Relaxed surfaces of ZrCo3 (R-3m)

Miller indices refer to the conventional cell with roughly a = 4.8 Å, c = 23.7 Å. A slab's termination, or an adsorbate's site, needn't be the most stable one. Unless it was free, the lattice is the bulk crystal's, which may come from another functional.

A (0001) slab (36 Co and 12 Zr atoms, net moment 47.3 μB), relaxed in r2SCAN:
48
Lattice="4.8327 0 0 0 8.3705 0 0 0 30.8459" pbc="T T F"
Co 0 0.038 7.695
Zr 2.416 1.504 8.177
Zr 0 5.545 8.222
Co 0 1.496 9.466
Co 1.223 3.542 9.48
Co 3.61 3.542 9.48
Co 2.416 5.58 9.476
Co 1.242 7.67 9.471
Co 3.591 7.67 9.471
Zr 2.416 1.444 11.388
Zr 0 5.576 11.42
Co 0 0.012 11.495
Co 0 2.753 11.506
Co 2.416 4.191 11.546
Co 2.416 7.027 11.487
Co 0 1.397 13.438
Co 1.204 3.489 13.444
Co 3.629 3.489 13.444
Co 2.416 5.595 13.444
Co 1.206 7.68 13.432
Co 3.626 7.68 13.432
Zr 2.416 1.385 14.77
Zr 0 5.585 14.79
Co 0 2.79 15.425
Co 2.416 6.975 15.42
Zr 0 0.01 16.075
Zr 2.416 4.181 16.056
Co 1.21 2.085 17.414
Co 3.623 2.085 17.414
Co 0 4.17 17.402
Co 1.213 6.276 17.402
Co 3.62 6.276 17.402
Co 2.416 8.369 17.407
Co 0 5.575 19.3
Co 2.416 7.013 19.34
Co 2.416 1.383 19.351
Co 0 2.739 19.359
Zr 2.416 4.19 19.426
Zr 0 8.321 19.458
Co 1.175 2.095 21.375
Co 3.658 2.095 21.375
Co 0 4.185 21.37
Co 1.194 6.224 21.366
Co 3.639 6.224 21.366
Co 2.416 8.269 21.38
Zr 2.416 4.221 22.624
Zr 0 8.262 22.669
Co 2.416 1.357 23.151

A (0001) slab (18 Co and 6 Zr atoms, net moment 23.3 μB), relaxed in r2SCAN with the first 9 atoms held:
24
Lattice="4.8327 0 0 -2.4164 4.1853 0 0 0 30.2139" pbc="T T F"
Co 0 1.408 13.437
Co -1.197 3.481 13.437
Co 1.197 3.481 13.437
Zr 2.416 1.395 14.791
Co 0 2.79 15.423
Zr 0 0 16.055
Co -1.197 2.099 17.409
Co 1.197 2.099 17.409
Co 0 4.172 17.409
Co 0 0 7.628
Zr 2.416 1.395 8.142
Co 0 1.4 9.479
Co -1.204 3.485 9.479
Co 1.204 3.485 9.479
Zr 2.416 1.395 11.407
Co 0 2.79 11.443
Co 0 0 11.541
Co 2.416 1.395 19.323
Co 0 2.79 19.34
Zr 0 0 19.45
Co 2.416 0.001 21.393
Co 1.209 2.092 21.393
Co 3.624 2.092 21.393
Zr 0 0 22.604

A (01-12) slab (27 Co and 9 Zr atoms, net moment 34.8 μB), relaxed in r2SCAN:
36
Lattice="4.8327 0 0 0 8.3999 0 0 0 25.5667" pbc="T T F"
Co 1.176 2.547 7.608
Co 3.657 2.547 7.608
Zr 0 5.301 7.642
Co 2.416 0.394 7.712
Co 2.416 6.56 8.196
Co 2.416 4.241 8.69
Zr 0 8.381 8.941
Co 2.416 1.853 9.524
Zr 0 3.182 9.888
Co 1.192 5.836 10.111
Co 3.641 5.836 10.111
Co 2.416 7.924 10.292
Co 1.198 1.176 11.479
Co 3.635 1.176 11.479
Co 0 7.434 11.471
Zr 2.416 3.886 11.679
Co 0 5.144 12.126
Co 0 2.81 12.783
Zr 2.416 7.01 12.783
Co 0 0.475 13.441
Zr 2.416 1.733 13.888
Co 1.198 4.443 14.088
Co 3.635 4.443 14.088
Co 0 6.585 14.096
Co 2.416 6.096 15.275
Co 1.192 8.183 15.455
Co 3.641 8.183 15.455
Zr 0 2.437 15.679
Co 2.416 3.766 16.042
Zr 0 5.638 16.626
Co 2.416 1.378 16.877
Co 2.416 7.459 17.371
Zr 0 0.319 17.925
Co 2.416 5.225 17.855
Co 1.176 3.073 17.959
Co 3.657 3.073 17.959

A (10-11) slab (54 Co and 18 Zr atoms, net moment 72 μB), relaxed in r2SCAN:
72
Lattice="4.8327 0 0 0 16.0897 0 0 0 27.3655" pbc="T T F"
Co 0 6.092 7.91
Co 2.416 14.306 7.944
Zr 0 0.08 7.983
Zr 0 12.725 8.02
Zr 2.416 4.574 8.067
Co 2.416 0.237 9.112
Co 0 8.339 9.057
Co 1.214 10.407 9.111
Co 3.619 10.407 9.111
Co 1.221 2.307 9.188
Co 3.612 2.307 9.188
Co 2.416 12.468 9.332
Co 0 4.34 9.418
Co 1.232 6.432 9.851
Co 3.601 6.432 9.851
Co 1.149 14.466 9.949
Co 3.684 14.466 9.949
Co 2.416 8.533 10.148
Co 0 0.501 10.427
Zr 2.416 3.979 11.024
Zr 0 12.009 10.986
Co 2.416 10.732 11.215
Co 0 2.706 11.294
Zr 0 8.762 11.633
Zr 2.416 0.727 11.754
Co 2.416 6.815 11.948
Co 0 14.858 12.036
Zr 0 5.493 12.187
Zr 2.416 13.521 12.18
Co 2.416 9.058 12.898
Co 0 1.019 13.028
Co 1.213 11.084 13.292
Co 3.62 11.084 13.292
Co 1.22 3.035 13.36
Co 3.613 3.035 13.36
Co 2.416 5.111 13.683
Co 0 13.156 13.683
Co 1.22 7.188 14.005
Co 3.613 7.188 14.005
Co 1.213 15.228 14.074
Co 3.62 15.228 14.074
Co 0 9.204 14.337
Co 2.416 1.164 14.468
Zr 0 4.73 15.179
Zr 2.416 12.791 15.186
Co 0 11.453 15.329
Co 2.416 3.407 15.418
Zr 2.416 9.495 15.611
Zr 0 1.46 15.732
Co 0 7.516 16.071
Co 2.416 15.58 16.151
Zr 2.416 6.243 16.342
Zr 0 14.303 16.38
Co 0 9.721 16.938
Co 2.416 1.689 17.218
Co 1.149 11.845 17.417
Co 3.684 11.845 17.417
Co 1.232 3.791 17.514
Co 3.601 3.791 17.514
Co 0 5.883 17.947
Co 2.416 13.844 18.033
Co 1.221 7.915 18.178
Co 3.612 7.915 18.178
Co 0 1.883 18.308
Co 2.416 9.985 18.253
Co 1.214 15.904 18.255
Co 3.619 15.904 18.255
Zr 2.416 5.648 19.298
Zr 0 13.587 19.346
Zr 0 10.142 19.382
Co 2.416 12.006 19.421
Co 0 4.13 19.456

A (02-21) slab (45 Co and 15 Zr atoms, net moment 59.1 μB), relaxed in r2SCAN with the first 20 atoms held:
60
Lattice="4.8327 0 0 -2.4164 15.9072 0 0 0 25.0701" pbc="T T F"
Zr 0 15.54 10.627
Co 0 1.602 10.787
Co -1.219 9.554 10.806
Co 1.219 9.554 10.806
Zr 2.416 2.95 10.919
Co 2.416 7.466 11.316
Co 2.416 11.472 11.669
Co 2.416 15.477 12.022
Zr 0 4.086 12.419
Co -1.219 13.389 12.532
Co 1.219 13.389 12.532
Co 2.416 5.434 12.551
Zr 0 7.403 12.711
Co 1.219 1.417 12.891
Co 3.613 1.417 12.891
Co 2.416 9.372 12.872
Zr 0 10.72 13.003
Co 0 15.236 13.401
Co 2.416 3.334 13.754
Co 2.416 7.34 14.106
Co 0 11.693 7.815
Co 0 15.707 8.071
Zr 2.416 4.328 8.167
Co 0 5.833 8.4
Co -1.23 13.71 8.351
Co 1.23 13.71 8.351
Co 1.208 1.801 8.672
Co 3.625 1.801 8.672
Co 0 9.554 8.681
Zr 2.416 7.651 8.817
Zr 2.416 11.06 8.759
Co 2.416 15.659 9.162
Co 0 3.701 9.429
Co 0 7.664 10.088
Zr 0 12.2 10.323
Co 1.226 5.568 10.418
Co 3.607 5.568 10.418
Co 2.416 13.536 10.451
Zr 2.416 11.858 14.544
Co 0 13.203 14.608
Co 1.23 5.243 14.661
Co 3.603 5.243 14.661
Zr 2.416 15.21 14.725
Co 2.416 1.277 14.973
Co -1.233 9.246 15.009
Co 1.233 9.246 15.009
Zr 0 2.621 15.101
Co 0 7.199 15.298
Co 0 11.095 16.006
Co 0 15.081 16.186
Zr 2.416 3.805 16.637
Zr 2.416 7.206 16.615
Co 0 5.284 16.676
Co -1.202 13.018 16.734
Co 1.202 13.018 16.734
Co 1.19 1.123 16.989
Co 3.643 1.123 16.989
Co 0 8.971 17.046
Zr 2.416 10.498 17.289
Co 2.416 14.988 17.309

A (01-15) slab (72 Co and 24 Zr atoms, net moment 93.1 μB), relaxed in r2SCAN:
96
Lattice="9.6654 0 0 2.4164 10.556 0 0 0 27.5652" pbc="T T F"
Co 3.57 7.677 7.87
Co 8.448 7.698 7.87
Co 10.812 7.678 7.943
Zr 2.388 10.272 7.933
Co 5.907 7.645 7.978
Zr 4.73 5.256 8.303
Zr 9.816 5.254 8.272
Co 4.851 9.586 8.732
Co 9.581 9.59 8.717
Co 2.296 1.466 8.773
Co 7.376 1.526 8.831
Co 7.263 3.851 8.92
Co 2.434 3.751 8.972
Co 7.276 6.236 9.202
Co 2.422 6.202 9.294
Zr 4.832 2.405 9.569
Co 7.248 8.81 9.55
Zr 9.676 2.508 9.68
Co 2.416 8.543 9.815
Co 1.198 0.084 10.421
Co 3.617 0.143 10.426
Co 6.018 0.146 10.432
Co 8.442 0.08 10.416
Zr 9.603 7.648 10.624
Zr 4.905 7.651 10.622
Co 3.66 4.918 10.844
Co 6.039 4.893 10.794
Co 8.488 4.915 10.802
Co 1.2 4.929 10.863
Zr 2.442 2.595 11.548
Zr 7.227 2.557 11.57
Co 2.419 6.869 11.746
Co 7.253 6.773 11.764
Co 2.413 9.262 12.012
Co 7.244 9.26 11.956
Co 9.665 1.141 12.213
Co 4.82 1.153 12.23
Co 4.835 3.566 12.447
Co 9.668 3.559 12.452
Co 4.841 5.948 12.67
Co 9.662 5.937 12.686
Zr 4.829 10.296 12.846
Zr 9.662 10.257 12.836
Co 3.64 7.863 13.54
Co 6.047 7.852 13.518
Co 8.451 7.85 13.53
Co 10.864 7.856 13.55
Zr 7.246 4.99 13.814
Zr 2.419 5.059 13.751
Co 1.215 2.2 14.035
Co 3.618 2.198 14.047
Co 6.025 2.186 14.025
Co 8.467 2.193 14.015
Zr 2.419 10.349 14.729
Zr 7.253 10.31 14.719
Co 4.824 4.101 14.895
Co 9.669 4.113 14.879
Co 4.831 6.484 15.118
Co 9.663 6.491 15.113
Co 4.845 8.897 15.335
Co 9.666 8.908 15.352
Co 2.422 0.789 15.61
Co 7.252 0.787 15.553
Co 7.246 3.181 15.82
Co 2.413 3.276 15.802
Zr 2.438 7.493 15.996
Zr 7.224 7.455 16.017
Co 6.005 5.132 16.721
Co 8.465 5.121 16.703
Co 1.177 5.135 16.763
Co 3.627 5.156 16.772
Zr 4.76 2.398 16.943
Zr 9.728 2.402 16.941
Co 3.647 9.903 17.133
Co 6.049 9.907 17.139
Co 8.468 9.965 17.144
Co 10.889 9.97 17.149
Co 7.249 1.506 17.75
Zr 9.655 7.541 17.885
Co 2.417 1.24 18.015
Zr 4.833 7.645 17.996
Co 7.244 3.847 18.271
Co 2.39 3.813 18.363
Co 2.403 6.199 18.645
Co 7.232 6.299 18.593
Co 2.29 8.524 18.734
Co 4.815 0.464 18.833
Co 9.749 0.46 18.848
Co 7.37 8.584 18.792
Zr 4.935 4.793 19.262
Zr 9.515 4.796 19.294
Co 3.758 2.405 19.587
Co 8.519 2.371 19.622
Zr 9.694 10.334 19.632
Co 1.217 2.351 19.695
Co 6.095 2.372 19.695

A (01-18) slab (45 Co and 15 Zr atoms, net moment 57.3 μB), relaxed in r2SCAN:
60
Lattice="4.8327 0 0 0 13.687 0 0 0 26.4036" pbc="T T F"
Co 2.416 1.304 7.837
Co 0 11.281 7.815
Zr 0 5.116 7.93
Co 1.204 7.585 8.04
Co 3.629 7.585 8.04
Co 2.416 3.552 8.236
Zr 0 1.975 8.583
Zr 2.416 10.242 8.633
Co 1.258 13.064 8.735
Co 3.574 13.064 8.735
Co 2.416 5.74 9.044
Co 0 9.211 9.155
Co 2.416 7.877 10.071
Co 0 11.443 10.056
Co 1.195 4.075 10.286
Co 3.638 4.075 10.286
Zr 2.416 1.593 10.423
Co 0 0.057 10.745
Zr 0 6.84 10.723
Co 1.22 9.722 11.195
Co 3.613 9.722 11.195
Zr 2.416 12.29 11.151
Co 0 2.325 11.535
Co 2.416 5.747 11.613
Co 0 4.52 12.353
Co 2.416 7.983 12.415
Co 1.193 0.645 12.801
Co 3.64 0.645 12.801
Zr 0 11.808 12.96
Zr 2.416 3.449 13.202
Co 2.416 10.292 13.202
Zr 0 8.776 13.444
Co 1.193 6.252 13.603
Co 3.64 6.252 13.603
Co 2.416 12.602 13.988
Co 0 2.377 14.051
Co 2.416 1.151 14.791
Co 0 4.573 14.869
Co 1.22 10.863 15.209
Co 3.613 10.863 15.209
Zr 2.416 8.295 15.253
Zr 0 0.058 15.681
Co 0 6.84 15.658
Zr 2.416 5.305 15.981
Co 1.195 2.823 16.117
Co 3.638 2.823 16.117
Co 0 9.141 16.347
Co 2.416 12.708 16.332
Co 0 11.373 17.249
Co 2.416 1.158 17.359
Co 1.258 7.52 17.668
Co 3.574 7.52 17.668
Zr 0 4.923 17.82
Zr 2.416 10.342 17.77
Co 2.416 3.346 18.168
Co 1.204 12.999 18.364
Co 3.629 12.999 18.364
Zr 0 1.782 18.473
Co 2.416 5.594 18.567
Co 0 9.303 18.589

A (11-26) slab (45 Co and 15 Zr atoms, net moment 58.9 μB), relaxed in r2SCAN:
60
Lattice="8.3705 0 0 2.7902 9.2805 0 0 0 25.3195" pbc="T T F"
Co 4.162 1.705 7.765
Zr 8.244 3.009 8.102
Co 2.056 1.098 8.473
Co 5.621 3.408 8.493
Co 9.087 5.746 8.556
Co 4.949 5.76 8.594
Co 6.246 1.09 8.661
Zr 2.844 3.981 8.732
Co 4.064 7.928 8.662
Co 9.88 7.911 8.721
Zr 6.981 7.969 8.799
Co 8.367 0.508 9.493
Co 7.011 5.081 9.487
Zr 4.155 1.625 10.304
Co 1.405 2.164 10.495
Co 9.117 4.444 10.518
Co 4.864 4.486 10.582
Co 8.367 6.696 10.65
Co 9.082 9.04 10.613
Co 4.858 9.078 10.579
Zr 2.832 6.713 10.697
Co 5.607 6.777 10.678
Zr 7.002 2.697 10.878
Co 2.804 3.834 11.582
Co 6.967 8.459 11.661
Zr 8.374 0.324 12.294
Co 4.9 3.196 12.63
Co 9.084 3.174 12.615
Co 9.742 5.538 12.626
Co 5.58 0.865 12.66
Co 4.209 5.474 12.693
Zr 6.975 5.506 12.66
Co 4.867 7.837 12.704
Co 9.051 7.815 12.69
Zr 2.786 1.407 13.026
Co 6.983 2.552 13.658
Co 2.776 7.177 13.737
Zr 6.949 8.314 14.442
Co 8.343 4.234 14.641
Zr 2.749 4.298 14.622
Co 0.722 1.933 14.741
Co 4.869 1.971 14.707
Co 5.584 4.315 14.67
Co 9.086 6.525 14.737
Co 4.834 6.567 14.801
Co 4.175 8.848 14.824
Zr 7.006 0.106 15.015
Co 2.794 1.223 15.826
Co 6.94 5.931 15.832
Zr 6.97 3.042 16.521
Co 4.07 3.1 16.598
Zr 2.737 7.03 16.588
Co 4.915 0.641 16.659
Co 1.516 3.083 16.657
Co 9.002 5.252 16.725
Co 0.734 0.632 16.846
Co 4.863 5.266 16.764
Co 8.33 7.604 16.826
Zr 5.707 8.003 17.218
Co 6.998 0.026 17.554

A (10-14) slab (27 Co and 9 Zr atoms, net moment 35.3 μB), relaxed in r2SCAN with the first 16 atoms held:
36
Lattice="4.8327 0 0 0 9.6909 0 0 0 24.7374" pbc="T T F"
Co 1.197 2.875 10.394
Co 3.636 2.875 10.394
Co 2.416 0.903 10.922
Co 2.416 8.134 10.964
Zr 2.416 5.183 11.32
Zr 0 7.02 11.733
Co 0 1.609 12.131
Co 0 4.069 12.089
Co 1.219 9.328 12.659
Co 3.613 9.328 12.659
Zr 2.416 2.461 13.237
Co 2.416 7.306 13.237
Co 1.219 5.285 13.816
Co 3.613 5.285 13.816
Co 0 3.313 14.343
Co 0 0.853 14.386
Co 0 5.606 7.597
Co 0 8.294 7.786
Zr 0 2.467 7.958
Zr 2.416 4.53 8.316
Co 2.416 9.012 8.635
Co 2.416 1.643 8.67
Co 1.213 6.921 9.2
Co 3.62 6.921 9.2
Co 0 4.874 9.772
Zr 0 0.039 9.96
Zr 0 7.673 14.702
Co 2.416 3.947 15.384
Zr 2.416 9.488 15.371
Co 2.416 6.401 15.563
Co 1.213 2.107 16.086
Co 3.619 2.107 16.086
Zr 0 4.886 16.331
Co 0 0.151 16.679
Co 1.201 7.699 17.008
Co 3.631 7.699 17.008

A (11-20) slab (45 Co and 15 Zr atoms, net moment 58.5 μB), relaxed in r2SCAN with the first 24 atoms held:
60
Lattice="8.3705 0 0 2.7902 7.9229 0 0 0 25.8847" pbc="T T F"
Zr 4.185 0 11.136
Co 6.975 0.06 11.136
Co 8.383 1.976 11.136
Zr 4.185 3.329 11.136
Co 1.395 3.961 11.136
Zr 6.975 4.593 11.136
Co 2.777 5.947 11.136
Co 4.185 7.863 11.136
Co 2.086 1.976 12.333
Co 9.074 5.947 12.333
Co 6.271 1.976 12.355
Co 4.889 5.947 12.355
Zr 0 0 13.552
Co 2.79 0.06 13.552
Co 4.198 1.976 13.552
Zr 8.371 3.329 13.552
Co 5.58 3.961 13.552
Zr 2.79 4.593 13.552
Co 6.963 5.947 13.552
Co 8.371 7.863 13.552
Co 6.271 1.976 14.749
Co 4.889 5.947 14.749
Co 2.086 1.976 14.771
Co 9.074 5.947 14.771
Co 2.018 1.851 7.618
Co 6.269 1.879 7.618
Co 4.892 6.043 7.618
Co 9.143 6.072 7.618
Zr 8.307 3.375 8.609
Co 5.58 3.961 8.636
Zr 2.854 4.548 8.609
Co 4.15 2.025 8.714
Co 7.011 5.898 8.714
Co 5.454 0.019 8.798
Co 5.706 7.904 8.798
Zr 0 0 8.912
Co 2.032 2.001 9.882
Co 6.307 1.997 9.917
Co 4.854 5.926 9.917
Co 9.128 5.922 9.882
Co 1.421 0.02 15.866
Zr 4.185 0 15.892
Co 9.74 7.903 15.866
Co 8.357 1.986 15.958
Zr 4.184 3.295 15.953
Co 1.395 3.961 16.04
Zr 6.977 4.628 15.953
Co 2.804 5.936 15.958
Co 2.041 2.032 17.346
Co 6.364 1.967 17.26
Co 9.119 5.891 17.346
Co 4.797 5.956 17.26
Zr 0 0 17.977
Co 5.475 0.011 18.213
Co 5.58 3.961 18.222
Co 5.686 7.912 18.213
Co 4.18 2.064 18.279
Co 6.981 5.859 18.279
Zr 8.294 3.31 18.363
Zr 2.867 4.613 18.363

A (11-23) slab (45 Co and 15 Zr atoms, net moment 58.7 μB), relaxed in r2SCAN with the first 23 atoms held:
60
Lattice="8.3705 0 0 -1.3951 8.2832 0 0 0 26.0051" pbc="T T F"
Co 2.086 0.124 10.985
Co 6.271 0.131 10.964
Co 6.963 4.279 10.977
Co 0 6.111 11.536
Zr 2.79 6.169 11.554
Co 5.58 6.226 11.571
Co 0.704 3.923 12.144
Co 4.889 3.929 12.123
Co 6.988 8.058 12.13
Zr 4.185 1.07 12.525
Co 1.395 1.674 12.709
Zr 6.975 2.279 12.894
Co 2.777 3.574 13.289
Co 0.691 7.709 13.275
Co 4.876 7.703 13.296
Co 4.185 5.406 13.848
Co 1.395 5.521 13.883
Zr 6.975 5.464 13.865
Co 0.704 3.225 14.434
Co 2.803 7.354 14.441
Co 4.889 3.218 14.455
Zr 0 0.365 14.836
Co 5.58 0.97 15.021
Co 0.765 5.278 7.624
Co 4.927 5.418 7.609
Co -0.071 1.236 7.726
Zr 3.993 2.409 7.851
Co 1.363 3.017 8.106
Zr 6.952 3.674 8.249
Co 2.036 0.709 8.644
Co 6.249 0.823 8.631
Co 2.845 4.861 8.614
Co 1.497 6.847 9.256
Co 4.066 6.874 9.284
Zr 6.978 6.902 9.363
Co 4.164 0.534 9.753
Co 4.934 4.626 9.764
Co 0.662 4.652 9.807
Zr 0.003 1.79 10.224
Co 5.57 2.39 10.326
Zr 2.808 2.999 10.598
Zr 2.833 1.552 15.236
Co 6.985 2.838 15.616
Co 0.728 7.012 15.589
Co 4.852 7.048 15.625
Zr 2.793 4.769 16.038
Co 5.591 4.841 16.041
Co -0.033 4.793 16.059
Co 0.65 2.511 16.849
Co 6.956 6.715 16.777
Co 4.966 2.46 16.9
Co 1.399 0.304 17.349
Zr 2.752 7.899 17.303
Zr 7.079 0.82 17.594
Co 2.855 2.095 17.749
Co 0.67 6.283 17.814
Co 4.88 6.273 17.839
Zr 6.963 4.266 18.115
Co 1.507 4.159 18.25
Co 4.073 4.184 18.285

A (1 0 -1 10) slab (45 Co and 15 Zr atoms, net moment 58.2 μB), relaxed in r2SCAN:
60
Lattice="4.8327 0 0 0 16.0437 0 0 0 26.7161" pbc="T T F"
Co 2.416 1.094 7.729
Zr 2.416 5.258 8.535
Co 1.185 2.85 8.668
Co 3.647 2.85 8.668
Co 2.416 15.12 8.822
Co 2.416 7.968 9.242
Zr 0 0.23 9.377
Co 0 4.592 9.657
Zr 2.416 10.657 9.891
Co 1.207 13.306 9.954
Co 3.626 13.306 9.954
Co 2.416 1.355 10.074
Zr 0 8.561 10.177
Co 1.203 6.295 10.67
Co 3.63 6.295 10.67
Co 0 2.521 10.861
Co 0 11.506 10.916
Co 2.416 15.171 11.029
Zr 2.416 3.733 11.42
Co 2.416 8.191 11.554
Co 1.196 0.919 12.119
Co 3.637 0.919 12.119
Zr 0 14.393 12.096
Co 0 4.832 12.232
Zr 2.416 12.472 12.336
Co 1.182 9.997 12.425
Co 3.651 9.997 12.425
Co 2.416 6.082 12.82
Co 0 2.705 13.241
Zr 0 7.279 13.358
Co 2.416 15.3 13.358
Co 0 11.852 13.475
Co 2.416 8.475 13.896
Co 1.182 4.561 14.291
Co 3.651 4.561 14.291
Zr 2.416 2.085 14.38
Co 0 9.726 14.485
Zr 0 0.164 14.62
Co 1.196 13.639 14.598
Co 3.637 13.639 14.598
Co 2.416 6.366 15.162
Zr 2.416 10.824 15.296
Co 2.416 15.429 15.687
Co 0 3.051 15.8
Co 0 12.037 15.855
Co 1.203 8.263 16.046
Co 3.63 8.263 16.046
Zr 0 5.996 16.54
Co 2.416 13.202 16.642
Co 1.207 1.252 16.762
Co 3.626 1.252 16.762
Zr 2.416 3.9 16.825
Co 0 9.965 17.059
Zr 0 14.327 17.339
Co 2.416 6.589 17.475
Co 2.416 15.481 17.894
Co 1.185 11.708 18.048
Co 3.647 11.708 18.048
Zr 2.416 9.299 18.181
Co 2.416 13.463 18.987

A (10-17) slab (36 Co and 12 Zr atoms, net moment 47.3 μB), relaxed in r2SCAN with the first 20 atoms held:
48
Lattice="4.8327 0 0 -2.4164 12.5754 0 0 0 24.9269" pbc="T T F"
Zr 0 0 10.349
Zr 2.416 5.348 10.4
Co -1.219 9.7 10.561
Co 1.219 9.7 10.561
Co 2.416 1.121 11.181
Co 0 4.485 11.443
Co 2.416 7.913 11.667
Co 0 11.34 11.891
Co 0 2.129 12.153
Co 1.219 6.125 12.774
Co 3.613 6.125 12.774
Zr 2.416 10.478 12.934
Zr 2.416 3.25 12.986
Zr 0 8.598 13.037
Co 1.219 0.375 13.198
Co 3.613 0.375 13.198
Co 0 4.371 13.818
Co 2.416 7.735 14.08
Co 0 11.163 14.304
Co 0 2.015 14.528
Co 1.149 12.052 7.549
Co -1.154 12.077 7.554
Zr 2.414 3.938 7.746
Zr -0.006 1.866 7.756
Zr -0.005 9.364 8.019
Co -1.177 6.465 8.171
Co 1.172 6.465 8.17
Co 2.422 10.532 8.64
Co 2.423 1.309 8.653
Co 0 4.526 8.822
Co 2.414 8.14 9.154
Co 0.002 11.514 9.541
Co 1.206 2.85 10.087
Co 3.638 2.847 10.097
Zr 0 7.195 10.36
Co 2.423 5.32 14.711
Co -1.196 9.355 15.415
Co 1.201 9.356 15.415
Zr 0.014 6.381 15.52
Zr 2.418 1.28 15.641
Zr 2.417 11.83 15.679
Co 1.183 3.69 15.882
Co 3.664 3.694 15.885
Co 2.422 7.521 16.445
Co 0 10.998 16.654
Co 0.005 1.742 16.794
Co 2.414 5.305 17.039
Co 0.003 8.438 17.167
